Relaxed structures from a DFT study of F2 adsorbed on hydroxylated hexagonal La2O3(0001), with 10.0 OH per nm²

They can include metastable forms and reference structures, such as a clean host or a free molecule. Learned potentials proposed many of the starting structures, and made any amorphous part.

A slab (F2H12La36O60), relaxed in r2SCAN+rVV10 with the first 45 atoms held:
110
Lattice="11.7859 0 0 -5.893 10.2069 0 0 0 29" pbc="T T F"
O 1.963 1.134 5
O 5.891 1.134 5
O 9.82 1.134 5
O -0.001 4.536 5
O 3.927 4.536 5
O 7.856 4.536 5
O -1.966 7.938 5
O 1.963 7.938 5
O 5.891 7.938 5
La -0.001 2.267 5.603
La 3.928 2.267 5.603
La 7.856 2.267 5.603
La -1.965 5.67 5.603
La 1.963 5.67 5.603
La 5.892 5.67 5.603
La -3.93 9.072 5.603
La -0.001 9.072 5.603
La 3.928 9.072 5.603
O 3.926 0 7.106
O 7.855 0 7.106
O 11.784 0 7.106
O 1.962 3.402 7.106
O 5.891 3.402 7.106
O 9.82 3.402 7.106
O -0.002 6.805 7.106
O 3.926 6.805 7.106
O 7.855 6.805 7.106
La 1.96 1.131 8.585
La 5.888 1.131 8.585
La 9.817 1.131 8.585
La -0.005 4.533 8.585
La 3.924 4.533 8.585
La 7.853 4.533 8.585
La -1.969 7.936 8.585
La 1.96 7.936 8.585
La 5.888 7.936 8.585
O -0.004 2.265 9.241
O 3.924 2.265 9.241
O 7.853 2.265 9.241
O -1.968 5.668 9.241
O 1.96 5.668 9.241
O 5.889 5.668 9.241
O -3.933 9.07 9.241
O -0.004 9.07 9.241
O 3.924 9.07 9.241
O 5.92 1.049 11.007
O 1.922 1.142 10.976
O 9.832 1.141 10.967
O 5.869 7.988 11.014
O -0.026 4.589 11.089
O 4.007 4.559 11.11
O -1.952 7.92 11.128
O 1.926 7.906 11.144
O 7.853 4.537 11.261
La 3.897 2.228 11.692
La 7.864 2.162 11.673
La -0.002 2.258 11.696
La 2.011 5.583 11.738
La -3.967 9.112 11.734
La 0 9.073 11.677
La -1.977 5.671 11.772
La 5.895 5.796 11.772
La 3.934 9.112 11.76
O 5.934 2.721 13.191
O 2.283 3.181 13.176
O 9.663 3.152 13.243
O -0.105 0.273 13.3
O -4.141 7.242 13.3
O 8.206 0.128 13.367
O 3.509 0.198 13.398
O 3.981 7.192 13.414
H 5.833 3.604 13.65
O -0.802 3.161 13.916
O 1.437 5.901 13.977
O -0.104 8.763 14.025
O 5.821 5.103 14.162
O -1.811 5.856 14.186
La 1.865 1.387 14.672
La 5.803 0.828 14.832
La 8.05 4.641 14.828
La 1.973 8.06 14.823
La 9.842 1.185 14.891
La 3.547 4.796 14.928
La 5.88 7.603 14.906
La -2.239 8.116 14.947
La -0.069 5.065 15.539
O 7.569 2.378 15.583
O 4.098 2.47 15.6
O 4.118 9.082 15.767
O -4.268 9.33 15.763
F 1.665 3.473 16.064
O 7.873 6.512 16.212
O 0 1.22 16.34
O -1.938 3.681 16.426
H -4.846 9.798 16.392
O 1.533 9.921 16.398
H 7.708 2.128 16.504
O 4.809 6.129 16.503
F 2.155 6.202 16.464
O -0.577 7.138 16.48
O -1.403 9.915 16.522
H 3.994 2.38 16.554
H 3.882 9.195 16.695
H 0.037 2.004 16.896
H 4.147 6.451 17.124
H 7.664 6.599 17.146
H -0.435 7.835 17.126
H 0.917 9.784 17.126
H -2.133 10.138 17.105
H 9.593 3.66 17.353

A slab (F2H12La36O60), relaxed in r2SCAN+rVV10 with the first 45 atoms held:
110
Lattice="11.7859 0 0 -5.893 10.2069 0 0 0 29" pbc="T T F"
O 1.963 1.134 5
O 5.891 1.134 5
O 9.82 1.134 5
O -0.001 4.536 5
O 3.927 4.536 5
O 7.856 4.536 5
O -1.966 7.938 5
O 1.963 7.938 5
O 5.891 7.938 5
La -0.001 2.267 5.603
La 3.928 2.267 5.603
La 7.856 2.267 5.603
La -1.965 5.67 5.603
La 1.963 5.67 5.603
La 5.892 5.67 5.603
La -3.93 9.072 5.603
La -0.001 9.072 5.603
La 3.928 9.072 5.603
O 3.926 0 7.106
O 7.855 0 7.106
O 11.784 0 7.106
O 1.962 3.402 7.106
O 5.891 3.402 7.106
O 9.82 3.402 7.106
O -0.002 6.805 7.106
O 3.926 6.805 7.106
O 7.855 6.805 7.106
La 1.96 1.131 8.585
La 5.888 1.131 8.585
La 9.817 1.131 8.585
La -0.005 4.533 8.585
La 3.924 4.533 8.585
La 7.853 4.533 8.585
La -1.969 7.936 8.585
La 1.96 7.936 8.585
La 5.888 7.936 8.585
O -0.004 2.265 9.241
O 3.924 2.265 9.241
O 7.853 2.265 9.241
O -1.968 5.668 9.241
O 1.96 5.668 9.241
O 5.889 5.668 9.241
O -3.933 9.07 9.241
O -0.004 9.07 9.241
O 3.924 9.07 9.241
O 5.898 7.966 10.943
O 5.893 1.069 11.025
O 1.912 1.174 11.027
O 9.862 1.18 11.02
O 3.992 4.558 11.052
O 7.8 4.552 11.062
O -1.941 7.882 11.098
O 1.908 7.872 11.109
O -0.014 4.581 11.321
La 3.93 2.214 11.722
La 7.851 2.216 11.704
La 5.89 5.797 11.688
La -0.018 9.041 11.681
La 3.947 9.096 11.735
La -0.003 2.249 11.787
La -2.104 5.63 11.837
La 2.089 5.612 11.82
La -3.964 9.11 11.75
O -3.984 7.29 13.228
O 4 7.252 13.241
O 5.794 9.963 13.174
O 8.129 0.133 13.342
O 3.687 0.209 13.314
O 5.915 2.739 13.297
O 2.58 3.243 13.272
O 9.206 3.176 13.31
H 5.912 3.698 13.555
O 5.94 5.256 14.014
O -0.026 8.479 13.961
O 0.028 2.417 14.23
O -1.891 5.628 14.249
O 1.82 5.691 14.218
La 9.813 1.249 14.707
La 5.879 7.737 14.73
La 5.884 0.644 14.767
La 2.055 1.298 14.829
La 2.061 7.903 14.942
La -2.092 7.865 15.009
La 3.905 4.504 15.115
La 7.865 4.403 15.175
La 0.01 4.578 15.235
O -4.195 9.225 15.591
O 7.653 2.038 15.747
O 4.245 2.172 15.676
O 4.281 9.361 15.794
O 3.937 6.655 16.22
O 7.88 6.544 16.25
O -0.006 6.802 16.301
O -1.797 3.37 16.371
O 1.92 3.603 16.35
H -4.119 9.496 16.52
O -1.356 9.635 16.464
O 1.429 9.619 16.484
H 7.659 1.595 16.606
H 4.036 1.996 16.604
F 5.879 4.38 16.572
H 3.932 9.203 16.678
H 0.631 9.416 16.994
H -2.033 10.124 16.957
H 1.998 2.964 17.074
F 2.275 1.042 17.177
H 4.146 6.581 17.156
H 7.583 6.582 17.164
H -0.024 7.126 17.206
H 9.82 3.16 17.294

A slab (F2H12La36O60), relaxed in r2SCAN+rVV10 with the first 45 atoms held:
110
Lattice="11.7859 0 0 -5.893 10.2069 0 0 0 29" pbc="T T F"
O 1.963 1.134 5
O 5.891 1.134 5
O 9.82 1.134 5
O -0.001 4.536 5
O 3.927 4.536 5
O 7.856 4.536 5
O -1.966 7.938 5
O 1.963 7.938 5
O 5.891 7.938 5
La -0.001 2.267 5.603
La 3.928 2.267 5.603
La 7.856 2.267 5.603
La -1.965 5.67 5.603
La 1.963 5.67 5.603
La 5.892 5.67 5.603
La -3.93 9.072 5.603
La -0.001 9.072 5.603
La 3.928 9.072 5.603
O 3.926 0 7.106
O 7.855 0 7.106
O 11.784 0 7.106
O 1.962 3.402 7.106
O 5.891 3.402 7.106
O 9.82 3.402 7.106
O -0.002 6.805 7.106
O 3.926 6.805 7.106
O 7.855 6.805 7.106
La 1.96 1.131 8.585
La 5.888 1.131 8.585
La 9.817 1.131 8.585
La -0.005 4.533 8.585
La 3.924 4.533 8.585
La 7.853 4.533 8.585
La -1.969 7.936 8.585
La 1.96 7.936 8.585
La 5.888 7.936 8.585
O -0.004 2.265 9.241
O 3.924 2.265 9.241
O 7.853 2.265 9.241
O -1.968 5.668 9.241
O 1.96 5.668 9.241
O 5.889 5.668 9.241
O -3.933 9.07 9.241
O -0.004 9.07 9.241
O 3.924 9.07 9.241
O 1.927 1.136 10.97
O 5.894 1.061 11.003
O 9.841 1.153 10.974
O 5.899 7.972 10.994
O -0.008 4.593 11.119
O -1.947 7.915 11.129
O 1.922 7.891 11.124
O 3.975 4.566 11.207
O 7.824 4.559 11.157
La 7.845 2.188 11.625
La 0.031 2.244 11.707
La 3.885 2.192 11.714
La 1.994 5.626 11.748
La -0.007 9.08 11.675
La 3.953 9.091 11.72
La -2.008 5.656 11.761
La 5.91 5.807 11.784
La -3.954 9.11 11.767
O 9.509 3.287 13.065
O 11.626 0.183 13.226
O 5.933 2.791 13.181
O 8.183 0.132 13.321
O 2.235 3.073 13.276
O -4.096 7.243 13.311
O 4.085 7.187 13.324
O 3.632 0.173 13.36
H 5.96 3.639 13.697
O -1.048 3.17 13.839
O 0.014 8.681 13.989
O 1.619 5.8 14.133
O -1.703 5.831 14.19
O 5.962 5.157 14.307
La 9.908 1.068 14.685
La 3.671 4.612 14.716
La 5.98 0.783 14.777
La 2.112 1.337 14.933
La 8.176 4.652 14.924
La 5.904 7.581 14.929
La -2.05 8.04 14.933
La 2.066 7.953 14.905
La 0.012 4.714 15.487
O 7.863 2.317 15.587
O 4.38 2.436 15.587
O -4.214 9.277 15.636
O 4.3 9.236 15.83
F -0.015 2.078 15.886
O 3.874 6.507 16.213
O 7.827 6.598 16.285
O 0.093 7.002 16.323
O 2.105 3.886 16.388
O -1.297 9.818 16.405
O 1.607 9.855 16.415
H 7.867 1.969 16.489
H 4.068 2.238 16.487
H -4.153 9.391 16.594
H 3.889 9.198 16.701
O -2.056 4.381 16.769
H 3.976 0.123 16.953
H 0.874 9.662 17.016
H 2.195 3.205 17.072
H 3.712 6.289 17.136
F 2.627 1.306 17.233
H -3.67 6.379 17.177
H -0.024 7.354 17.21
H -2.1 3.768 17.507
